Relaxed structures from a DFT study of these cases:
- an O vacancy with added 2 H near the interface of amorphous HfO2 on amorphous In3GaZn2O8
- an O vacancy near the interface of amorphous HfO2 on amorphous In3GaZn2O8

They can include metastable forms and reference structures, such as a clean host or a free molecule. Learned potentials proposed many of the starting structures, and made any amorphous part.

A periodic cell (Ga10H2Hf40In30O159Zn20, charge +2), relaxed in r2SCAN:
261
Lattice="11 0 0 0 11 0 0 0 26.6804" pbc="T T T"
H 8.098 1.389 0.098
In 1.766 9.245 0.247
O 4.363 5.697 0.262
H 5.603 0.16 0.496
O 4.638 0.286 0.629
Ga 0.848 4.077 0.72
O 3.564 8.31 0.688
O 10.509 5.43 0.903
In 9.635 1.858 0.985
O 0.384 7.82 1.135
Zn 4.832 2.199 1.192
O 6.855 10.052 1.163
O 7.035 5.233 1.398
Zn 6.855 7.267 1.413
O 8.779 7.441 1.684
In 9.812 9.333 1.794
O 0.52 2.648 1.936
O 0.813 10.229 1.919
O 1.942 5.053 1.953
In 3.693 6.492 2.022
In 4.838 9.532 2.047
In 8.895 5.284 2.334
O 9.199 0.257 2.441
In 1.758 1.012 2.4
Ga 0.752 6.458 2.391
Zn 7.225 0.4 2.508
O 3.464 2.224 2.563
O 6.322 2.246 2.593
Zn 6.02 4.145 2.593
O 5.395 7.6 2.737
O 9.1 3.192 2.776
O 3.149 10.437 3.075
O 2.17 7.324 3.23
Zn 3.001 3.915 3.382
O 4.608 5.056 3.461
O 10.526 5.903 3.654
O 5.781 10.673 3.652
In 1.62 9.185 3.812
Zn 4.328 0.93 3.894
O 10.359 9.064 3.915
Zn 7.748 2.477 4.02
In 10.94 3.489 4.019
O 7.87 5.611 4.213
O 0.638 1.311 4.275
In 9.931 0.077 4.558
In 5.73 6.612 4.682
In 9.225 7.373 4.662
O 7.273 8.109 4.837
O 8.008 0.699 4.928
O 1.809 3.962 4.853
In 6.635 9.919 5.434
O 3.471 1.359 5.508
O 7.013 3.103 5.698
O 9.734 3.677 5.658
O 3.827 6.914 5.727
Ga 8.035 4.676 5.872
O 1.863 9.178 5.86
In 1.523 1.264 6.27
In 2.589 5.277 6.293
O 6.289 5.519 6.351
O 4.742 9.703 6.414
O 10.695 0.063 6.524
O 9.851 7.981 6.535
Ga 3.388 8.437 6.66
Ga 4.221 0.417 6.933
Zn 5.459 3.578 6.897
In 7.607 1.455 6.994
Zn 0.294 9.174 7.006
O 7.523 10.378 7.238
O 5.547 1.559 7.419
O 8.779 5.362 7.444
O 3.795 4.216 7.536
O 0.958 5.592 7.469
In 10.53 4.023 7.694
O 2.676 0.324 7.885
O 0.833 2.33 7.936
Ga 9.104 7.108 7.937
O 9.074 2.341 8.088
Zn 6.4 6.047 8.171
O 2.937 8.077 8.43
In 10.293 0.584 8.58
O 7.501 7.601 8.732
O 6.335 4.056 8.78
O 0.488 9.759 8.874
Zn 1.39 6.72 9.014
In 7.013 9.706 9.127
O 10.367 7.05 9.277
Zn 2.073 2.032 9.405
Zn 5.408 1.319 9.456
In 2.6 9.895 9.519
In 4.329 4.443 9.597
O 4.931 10.393 9.586
O 7.281 1.188 9.695
O 9.051 10.047 9.744
In 8.006 3.364 9.772
O 10.02 4.268 9.802
O 5.308 6.392 9.78
O 3.967 2.437 9.89
O 2.648 5.654 10.203
Ga 10.488 8.804 10.282
O 10.431 1.24 10.517
O 2.276 0.512 10.749
O 1.287 7.964 10.73
Ga 9.771 5.933 10.784
In 3.744 7.327 10.777
In 6.977 7.075 11.05
O 1.635 3.012 11.186
O 7.974 5.274 11.156
O 6.583 9.093 11.157
In 8.54 0.588 11.263
O 9.133 7.68 11.335
In 10.596 3.068 11.623
O 3.478 9.173 11.579
Ga 5.101 10.14 11.575
O 8.48 2.708 11.774
Zn 0.741 0.394 11.867
In 3.543 1.945 11.95
O 4.043 4.093 12.057
In 2.027 4.846 12.088
O 10.795 9.699 12.075
O 5.414 0.906 12.21
O 10.855 5.273 12.167
O 5.239 6.821 12.468
In 1.335 8.351 12.799
Zn 8.068 4.251 12.902
O 8.033 10.686 13.019
In 9.104 8.803 13.115
O 10.777 1.513 13.151
Ga 4.967 5.149 13.21
O 2.322 6.521 13.379
O 2.58 0.992 13.563
O 5.166 9.863 13.645
O 6.391 4.155 13.745
O 1.2 3.915 13.929
O 10.666 7.562 13.918
Zn 5.804 8.043 13.947
O 7.655 7.645 13.979
Hf 6.347 0.414 14.192
Zn 3.357 10.372 14.343
O 9.235 4.638 14.384
Hf 0.036 5.644 14.37
Zn 9.759 0.724 14.681
Hf 1.159 2.046 14.674
O 2.224 8.778 14.708
O 5.199 1.945 15.04
O 4.317 5.306 14.963
Hf 3.117 6.96 15.35
O 8.065 0.396 15.383
O 0.464 10.952 15.364
Zn 8.287 6.715 15.499
O 10.406 2.421 15.665
Hf 5.823 3.903 15.709
O 4.875 7.981 15.655
O 1.506 5.86 15.905
O 5.819 10.76 16.142
O 2.461 2.398 16.194
O 10.007 5.979 16.248
O 7.489 2.799 16.324
O 6.976 5.437 16.342
O 3.094 10.736 16.298
Hf 9.245 3.892 16.38
Hf 1.338 9.74 16.624
Hf 4.331 1.227 16.792
O 7.641 7.946 17.005
Hf 5.813 8.937 17.172
Hf 7.791 0.921 17.292
O 4.672 3.423 17.304
O 2.517 7.823 17.316
O 10.806 8.294 17.357
O 0.118 4.101 17.578
O 9.496 10.671 17.636
Hf 0.619 6.418 17.657
Hf 1.998 3.313 17.881
O 8.618 4.627 18.193
O 5.933 1.279 18.262
O 9.218 2.048 18.259
Hf 7.072 6.01 18.305
Hf 9.037 8.8 18.298
O 5.3 7.372 18.386
O 4.503 9.879 18.543
O 7.233 10.035 18.489
O 1.292 10.641 18.466
O 3.352 1.885 18.635
O 2.185 5.164 18.715
O 0.875 2.114 19.095
Hf 10.475 0.535 19.214
Hf 3.55 8.122 19.239
O 5.992 4.811 19.349
Hf 5.223 2.999 19.362
Hf 10.051 3.643 19.388
O 8.356 7.162 19.442
O 10.677 5.842 19.494
O 1.443 7.694 19.719
Hf 2.51 0.621 20.018
O 9.993 9.449 20.003
Hf 5.95 10.733 20.018
O 6.792 2.378 20.461
Hf 1.53 5.75 20.609
O 3.619 6.612 20.606
O 4.509 1.027 20.681
O 9.811 1.917 20.699
O 8.726 4.471 20.704
O 2.76 9.653 20.7
O 0.653 0.148 20.98
O 4.234 3.672 21.047
O 0.487 3.967 21.021
O 5.226 9.105 20.978
Hf 9.319 6.319 21.081
Hf 0.724 9.049 21.167
O 7.448 10.731 21.329
O 2.295 1.876 21.671
Hf 7.521 3.418 21.9
O 0.109 6.961 21.884
Hf 0.317 2.113 22.036
O 8.054 7.582 22.028
Hf 4.421 5.473 22.094
O 6.435 5.127 22.311
Hf 4.115 2.153 22.545
O 2.291 5.618 22.497
Hf 3.972 9.101 22.534
Hf 8.236 9.499 22.554
O 1.991 8.555 22.82
O 10.227 9.399 22.805
O 4.257 0.037 23.085
O 8.878 5.338 23.058
O 6.201 2.276 23.22
O 8.902 2.54 23.236
O 4.814 7.283 23.213
O 4.071 4.04 23.529
O 0.542 0.668 23.703
Hf 7.252 6.516 23.708
O 0.44 3.222 23.782
Hf 1.361 6.846 23.76
O 7.157 8.617 24.085
O 8.549 10.85 24.326
O 3.201 1.887 24.483
Hf 9.758 4.166 24.484
Hf 7.5 1.734 24.587
Hf 10.516 10.242 24.685
O 3.933 9.174 24.781
O 5.769 5.702 24.918
O 10.951 5.87 24.879
O 2.811 6.268 25.02
Hf 4.075 0.151 25.138
O 0.544 8.46 25.24
O 6.18 0.245 25.285
Hf 1.155 1.861 25.258
O 8.015 3.511 25.393
O 8.41 6.36 25.441
Hf 3.841 4.277 25.49
Hf 4.522 7.319 25.492
Hf 7.309 9.617 25.881
O 2.262 0.123 26.104
O 10.753 0.59 26.206
O 10.612 3.162 26.188
O 5.286 3.121 26.293
O 2.192 3.453 26.291
Zn 6.715 4.643 26.278
Hf 10.063 7.072 26.292
O 9.281 9.142 26.287
O 6.182 8.038 26.442

A periodic cell (Ga10H2Hf40In30O159Zn20, charge +4), relaxed in r2SCAN:
261
Lattice="11 0 0 0 11 0 0 0 26.6804" pbc="T T T"
In 1.725 9.199 0.143
O 4.47 5.49 0.216
O 3.511 8.217 0.555
O 4.153 0.234 0.653
Ga 0.844 4.133 0.69
O 10.521 5.47 0.937
In 9.761 1.833 1.146
Zn 4.994 1.941 1.086
O 0.35 7.825 1.093
O 6.893 10.058 1.244
O 7.063 5.177 1.47
Zn 6.802 7.151 1.474
O 8.733 7.492 1.641
H 7.267 9.329 1.764
In 9.897 9.356 1.758
O 0.865 10.285 1.794
O 0.62 2.648 1.859
O 1.977 5.088 1.896
In 3.711 6.478 1.915
In 4.67 9.62 1.963
O 9.161 0.238 2.394
In 1.886 1.029 2.376
In 8.933 5.297 2.369
Ga 0.772 6.471 2.379
O 3.595 2.263 2.544
O 6.419 2.265 2.499
Zn 7.221 0.483 2.697
Zn 5.984 4.088 2.666
O 5.331 7.692 2.668
O 9.212 3.204 2.815
O 2.195 7.38 3.129
O 3.108 10.455 3.198
Zn 3.047 3.932 3.329
O 4.631 5.127 3.432
O 5.722 10.677 3.626
O 10.545 5.976 3.659
In 1.598 9.18 3.827
O 10.372 9.108 3.875
Zn 4.311 0.954 3.963
Zn 7.857 2.594 4.075
In 0.006 3.502 4.081
O 0.654 1.327 4.244
O 7.89 5.643 4.219
In 9.937 0.106 4.563
In 5.701 6.679 4.657
In 9.221 7.414 4.664
O 7.269 8.181 4.684
O 1.86 4.064 4.787
O 7.994 0.735 4.853
In 6.598 9.932 5.422
O 3.465 1.4 5.567
O 9.713 3.682 5.646
O 7.001 3.158 5.702
O 3.799 6.988 5.665
Ga 8.02 4.742 5.905
O 1.828 9.267 5.862
In 1.524 1.166 6.294
In 2.601 5.337 6.283
O 6.304 5.628 6.347
O 4.733 9.741 6.417
O 10.662 0.067 6.518
O 9.821 8.011 6.537
Ga 3.359 8.494 6.634
Zn 5.459 3.615 6.923
Ga 4.23 0.445 6.992
In 7.601 1.484 7
Zn 0.281 9.174 7.041
O 7.519 10.407 7.197
O 5.553 1.606 7.428
O 3.817 4.31 7.537
O 8.81 5.367 7.461
O 0.963 5.602 7.457
In 10.56 4.024 7.691
O 2.688 0.305 7.938
O 0.843 2.305 7.931
Ga 9.114 7.111 7.953
O 9.086 2.37 8.069
Zn 6.313 6.12 8.188
O 2.869 8.097 8.355
In 10.293 0.617 8.586
O 7.502 7.62 8.731
O 6.327 4.125 8.776
O 0.477 9.802 8.878
Zn 1.442 6.749 9.002
In 7.019 9.723 9.105
O 10.406 7.082 9.271
Zn 2.097 1.987 9.403
Zn 5.418 1.356 9.479
In 4.311 4.489 9.61
In 2.604 9.828 9.577
O 4.977 10.417 9.58
O 7.294 1.252 9.658
In 8.016 3.423 9.743
O 9.041 10.081 9.729
O 10.051 4.286 9.798
O 5.268 6.456 9.839
O 3.969 2.468 9.889
O 2.628 5.682 10.238
Ga 10.492 8.842 10.278
O 10.434 1.245 10.532
O 1.337 8.071 10.726
O 2.308 0.493 10.779
Ga 9.801 5.957 10.768
In 6.999 7.115 11.024
O 8 5.31 11.127
In 3.737 7.253 11.069
In 8.513 0.623 11.239
O 1.647 2.993 11.206
O 6.655 9.143 11.18
O 9.167 7.707 11.325
In 10.604 3.072 11.607
O 3.552 9.2 11.628
Ga 5.156 10.169 11.564
O 8.497 2.739 11.746
Zn 0.748 0.424 11.865
In 3.565 1.947 11.957
O 4.061 4.112 12.055
In 2.033 4.823 12.11
O 10.794 9.735 12.091
O 5.446 0.923 12.219
O 10.873 5.294 12.166
O 5.361 6.813 12.531
Zn 8.057 4.276 12.848
In 1.34 8.398 12.808
O 8.064 10.766 13.03
In 9.114 8.847 13.098
O 10.815 1.532 13.186
Ga 5.009 5.133 13.213
O 2.561 6.621 13.212
O 2.624 1.058 13.628
O 6.412 4.101 13.732
O 5.239 9.903 13.7
O 10.698 7.567 13.891
O 1.203 3.952 13.952
O 7.704 7.686 13.988
Zn 5.857 8.077 13.987
Hf 6.413 0.425 14.225
Hf 10.979 5.643 14.333
Zn 3.406 10.403 14.335
O 9.186 4.673 14.365
Zn 9.805 0.713 14.692
Hf 1.174 2.066 14.712
O 2.25 8.803 14.71
O 5.179 1.947 15.043
O 4.351 5.288 14.969
Hf 3.173 6.966 15.297
O 8.173 0.213 15.444
O 0.543 0.033 15.471
Zn 8.268 6.732 15.5
O 10.357 2.441 15.691
Hf 5.837 3.881 15.687
O 4.895 8.015 15.675
O 1.487 5.92 15.788
O 5.897 10.829 16.217
O 2.4 2.408 16.323
O 7.517 2.713 16.282
Hf 9.187 3.922 16.335
O 7.011 5.399 16.337
O 9.994 5.971 16.255
O 3.221 10.703 16.31
Hf 1.431 9.721 16.636
Hf 4.347 1.269 16.801
O 7.658 7.97 16.975
Hf 5.871 8.969 17.215
Hf 7.817 0.864 17.295
O 4.798 3.398 17.342
O 2.542 7.748 17.263
O 10.858 8.283 17.296
O 10.989 4.032 17.63
Hf 0.622 6.38 17.569
O 9.609 10.709 17.913
Hf 1.777 3.144 18.044
O 8.53 4.563 18.19
Hf 9.112 8.757 18.248
O 5.945 1.283 18.294
Hf 6.986 5.989 18.319
O 5.286 7.337 18.321
O 7.295 10.047 18.456
O 1.791 10.271 18.54
O 8.959 1.961 18.647
O 3.313 1.875 18.697
O 2.133 5.056 18.66
O 4.726 9.811 18.815
Hf 3.481 8.149 19.112
O 0.644 1.932 19.301
Hf 5.194 3 19.367
Hf 9.907 3.656 19.413
O 10.671 5.907 19.443
O 8.286 7.152 19.355
O 5.962 4.828 19.511
O 1.488 7.69 19.719
Hf 9.908 0.431 19.79
Hf 2.525 0.48 19.995
O 10.052 9.123 20.055
Hf 6.182 10.984 20.05
O 6.739 2.221 20.518
Hf 1.58 5.76 20.538
O 3.704 6.643 20.479
O 4.519 0.975 20.703
O 8.649 4.59 20.716
O 2.977 9.562 20.826
O 0.51 4.026 20.93
O 8.152 10.864 20.867
O 0.584 0.051 20.998
O 4.14 3.632 21
Hf 9.36 6.446 20.987
O 9.561 2.164 21.166
Hf 0.787 8.974 21.197
O 2.321 1.775 21.674
O 5.956 9.671 21.68
Hf 7.654 3.269 21.898
Hf 4.527 5.444 21.921
O 0.2 6.991 21.893
O 7.968 7.605 21.926
Hf 0.439 2.231 21.97
O 6.535 4.991 22.332
O 2.403 5.647 22.403
Hf 8 9.53 22.417
Hf 4.113 2.123 22.534
Hf 4.125 9.165 22.593
O 10.02 9.426 22.821
O 2.06 8.599 22.911
O 9.117 5.548 22.954
O 6.164 2.119 23.121
O 4.899 7.236 23.117
O 4.113 0.09 23.183
O 4.148 4.05 23.447
O 0.276 0.831 23.638
Hf 7.351 6.415 23.606
O 0.476 3.353 23.678
Hf 1.482 6.859 23.698
O 8.481 3.01 23.863
O 7.246 8.455 24.133
O 8.298 10.921 24.304
Hf 9.918 4.428 24.426
O 3.197 1.992 24.579
Hf 10.368 10.289 24.618
O 4.096 9.126 24.746
Hf 7.117 1.721 24.789
O 5.914 5.695 24.885
O 0.136 5.973 24.965
O 2.919 6.169 24.965
Hf 3.9 0.131 25.235
Hf 1.006 1.893 25.207
O 0.411 8.508 25.2
Hf 3.807 4.127 25.376
O 8.556 5.915 25.432
Hf 4.598 7.232 25.401
O 6.025 0.164 25.479
O 1.935 10.957 25.677
Hf 7.215 9.545 25.792
O 5.476 2.949 26.03
O 10.514 3.289 26.107
O 10.551 0.701 26.185
H 8.812 2.926 26.16
O 2.099 3.477 26.208
Hf 10.04 7.107 26.284
O 9.178 9.147 26.252
Zn 6.498 4.699 26.419
O 6.176 7.988 26.514
O 8.079 2.411 26.559

A periodic cell (Ga10H2Hf40In30O159Zn20, charge +4), relaxed in r2SCAN:
261
Lattice="11 0 0 0 11 0 0 0 26.6804" pbc="T T T"
O 7.922 2.091 0.048
O 4.474 5.553 0.199
In 1.75 9.241 0.186
H 5.48 0.154 0.448
O 4.529 0.337 0.613
O 3.573 8.289 0.587
Ga 0.916 4.14 0.698
H 7.319 2.329 0.794
O 10.582 5.473 0.931
In 9.785 1.893 1.053
Zn 4.871 2.256 1.098
O 0.387 7.839 1.088
O 6.783 10.054 1.132
O 7.077 5.252 1.495
Zn 6.894 7.335 1.536
O 8.821 7.46 1.6
In 9.833 9.374 1.759
O 0.634 2.684 1.888
O 2.023 5.097 1.916
In 3.748 6.478 1.926
O 0.827 10.274 1.856
In 4.791 9.553 2.032
O 6.497 2.315 2.345
In 8.965 5.309 2.349
O 9.18 0.289 2.364
In 1.821 1.042 2.402
Ga 0.8 6.481 2.374
Zn 7.219 0.375 2.51
O 3.564 2.262 2.536
Zn 6.077 4.151 2.727
O 5.369 7.638 2.722
O 9.211 3.218 2.787
O 2.225 7.394 3.123
O 3.142 10.462 3.067
Zn 3.056 3.939 3.368
O 4.645 5.098 3.459
O 5.762 10.722 3.627
O 10.574 5.971 3.655
In 1.599 9.203 3.774
Zn 4.298 0.924 3.933
O 10.347 9.099 3.867
Zn 7.843 2.509 3.997
In -0.001 3.518 4.064
O 0.656 1.329 4.249
O 7.913 5.642 4.21
In 9.944 0.1 4.546
In 5.717 6.665 4.692
In 9.241 7.403 4.681
O 7.282 8.161 4.734
O 1.855 4.046 4.81
O 8.015 0.725 4.867
In 6.636 9.946 5.411
O 3.459 1.391 5.529
O 7.008 3.144 5.627
O 9.736 3.675 5.651
O 3.809 6.981 5.668
O 1.845 9.294 5.807
Ga 8.048 4.709 5.875
In 1.525 1.183 6.292
In 2.606 5.335 6.292
O 6.314 5.579 6.35
O 4.743 9.751 6.37
O 10.671 0.072 6.508
O 9.858 8.012 6.54
Ga 3.365 8.508 6.6
Zn 5.478 3.622 6.898
Ga 4.241 0.452 6.957
In 7.616 1.494 6.963
Zn 0.313 9.188 7.022
O 7.528 10.417 7.202
O 5.564 1.612 7.398
O 8.817 5.374 7.435
O 3.823 4.289 7.527
O 0.968 5.605 7.461
In 10.566 4.028 7.691
O 2.706 0.312 7.915
O 0.845 2.308 7.933
Ga 9.131 7.112 7.944
O 9.083 2.371 8.062
Zn 6.354 6.103 8.188
O 2.858 8.115 8.316
In 10.29 0.613 8.575
O 7.517 7.619 8.721
O 6.338 4.115 8.768
O 0.488 9.807 8.866
Zn 1.451 6.759 8.997
In 7.029 9.727 9.099
O 10.413 7.08 9.271
Zn 5.423 1.356 9.448
Zn 2.105 1.992 9.396
In 4.321 4.489 9.595
In 2.618 9.834 9.558
O 4.979 10.417 9.569
O 7.296 1.246 9.663
In 8.02 3.41 9.742
O 9.052 10.078 9.726
O 10.051 4.285 9.792
O 5.281 6.455 9.827
O 3.979 2.468 9.88
O 2.642 5.687 10.228
Ga 10.503 8.844 10.268
O 10.439 1.246 10.521
O 1.348 8.074 10.712
O 2.317 0.494 10.766
Ga 9.804 5.957 10.763
In 7.009 7.117 11.015
O 8.004 5.309 11.121
In 3.754 7.252 11.064
In 8.522 0.62 11.236
O 1.654 2.994 11.196
O 6.659 9.144 11.17
O 9.172 7.707 11.322
In 10.612 3.072 11.598
O 3.561 9.2 11.618
Ga 5.162 10.173 11.553
O 8.505 2.738 11.745
Zn 0.756 0.425 11.852
In 3.576 1.948 11.946
O 4.068 4.112 12.048
In 2.04 4.825 12.098
O 10.805 9.735 12.081
O 5.452 0.922 12.218
O 10.88 5.295 12.159
O 5.373 6.812 12.524
Zn 8.066 4.277 12.842
In 1.351 8.398 12.795
O 8.072 10.763 13.027
In 9.126 8.847 13.094
O 10.82 1.531 13.175
Ga 5.016 5.132 13.206
O 2.569 6.621 13.204
O 2.629 1.058 13.614
O 6.42 4.102 13.725
O 5.245 9.902 13.694
O 1.21 3.954 13.942
O 10.71 7.566 13.883
O 7.712 7.697 13.99
Zn 5.863 8.077 13.981
Hf 6.419 0.424 14.219
Hf 10.986 5.643 14.328
Zn 3.412 10.405 14.324
O 9.19 4.68 14.361
Zn 9.806 0.722 14.684
Hf 1.179 2.067 14.698
O 2.256 8.804 14.699
O 5.189 1.948 15.037
O 4.36 5.289 14.963
Hf 3.177 6.964 15.288
O 8.177 0.216 15.439
O 0.545 0.037 15.46
Zn 8.276 6.732 15.494
O 10.363 2.45 15.682
Hf 5.849 3.882 15.679
O 4.897 8.014 15.667
O 1.49 5.919 15.787
O 5.901 10.83 16.213
O 2.411 2.411 16.304
O 7.526 2.714 16.282
Hf 9.19 3.929 16.334
O 7.026 5.395 16.334
O 9.998 5.975 16.253
O 3.223 10.707 16.299
Hf 1.432 9.722 16.62
Hf 4.353 1.268 16.793
O 7.658 7.959 16.981
O 2.54 7.75 17.247
Hf 5.873 8.967 17.207
Hf 7.824 0.864 17.293
O 4.808 3.405 17.334
O 10.858 8.286 17.288
O 10.989 4.034 17.626
Hf 0.623 6.384 17.569
O 9.606 10.715 17.91
Hf 1.781 3.143 18.023
O 8.533 4.559 18.197
Hf 9.113 8.762 18.242
O 5.956 1.289 18.293
Hf 6.997 5.996 18.315
O 5.285 7.342 18.313
O 7.295 10.044 18.451
O 1.795 10.266 18.526
O 3.317 1.879 18.677
O 8.951 1.958 18.665
O 2.135 5.055 18.655
O 4.728 9.817 18.801
Hf 3.471 8.161 19.09
O 0.652 1.925 19.265
Hf 5.203 3.013 19.351
Hf 9.92 3.643 19.413
O 10.669 5.889 19.449
O 8.303 7.147 19.361
O 5.958 4.851 19.515
O 1.473 7.679 19.694
Hf 9.897 0.424 19.804
Hf 2.51 0.496 19.975
O 10.047 9.149 20.041
Hf 6.176 10.979 20.04
O 6.732 2.245 20.532
Hf 1.575 5.749 20.529
O 3.7 6.677 20.474
O 4.518 0.989 20.678
O 8.662 4.565 20.725
O 2.963 9.563 20.792
O 0.516 4.009 20.939
O 8.134 10.86 20.875
O 0.587 0.055 20.995
O 4.123 3.654 20.961
Hf 9.357 6.417 21.002
O 9.578 2.143 21.189
Hf 0.779 8.972 21.17
O 2.317 1.808 21.642
O 5.938 9.663 21.669
Hf 7.655 3.271 21.914
Hf 4.545 5.461 21.884
O 0.187 6.984 21.88
O 7.962 7.585 21.927
Hf 0.444 2.233 22.009
O 6.543 4.995 22.318
O 2.405 5.653 22.389
Hf 7.974 9.509 22.425
Hf 4.121 2.15 22.486
Hf 4.092 9.14 22.545
O 10.004 9.423 22.801
O 2.037 8.587 22.869
O 9.103 5.514 22.999
O 4.033 0.08 23.103
O 6.159 2.114 23.146
O 4.887 7.252 23.096
O 4.157 4.07 23.397
Hf 7.352 6.42 23.615
O 0.438 0.757 23.68
O 0.436 3.326 23.722
Hf 1.474 6.853 23.68
O 8.498 2.981 23.885
O 7.264 8.455 24.143
O 8.336 10.942 24.318
O 3.23 2.012 24.514
Hf 9.872 4.397 24.533
Hf 10.364 10.285 24.594
O 4.002 9.134 24.714
Hf 7.181 1.699 24.783
O 5.856 5.687 24.83
O 0.103 5.995 24.94
O 2.914 6.186 24.956
Hf 3.94 0.152 25.111
Hf 1.064 1.895 25.248
O 0.481 8.569 25.214
O 6.008 0.107 25.292
Hf 3.858 4.179 25.33
Hf 4.587 7.272 25.394
O 8.534 5.882 25.492
Hf 7.235 9.54 25.871
O 2.142 0.147 26.024
O 5.498 3.042 26.057
O 10.613 0.669 26.161
O 10.585 3.262 26.161
O 2.186 3.482 26.224
O 9.213 9.137 26.239
Hf 10.073 7.125 26.306
Zn 6.524 4.903 26.427
O 6.213 7.913 26.472
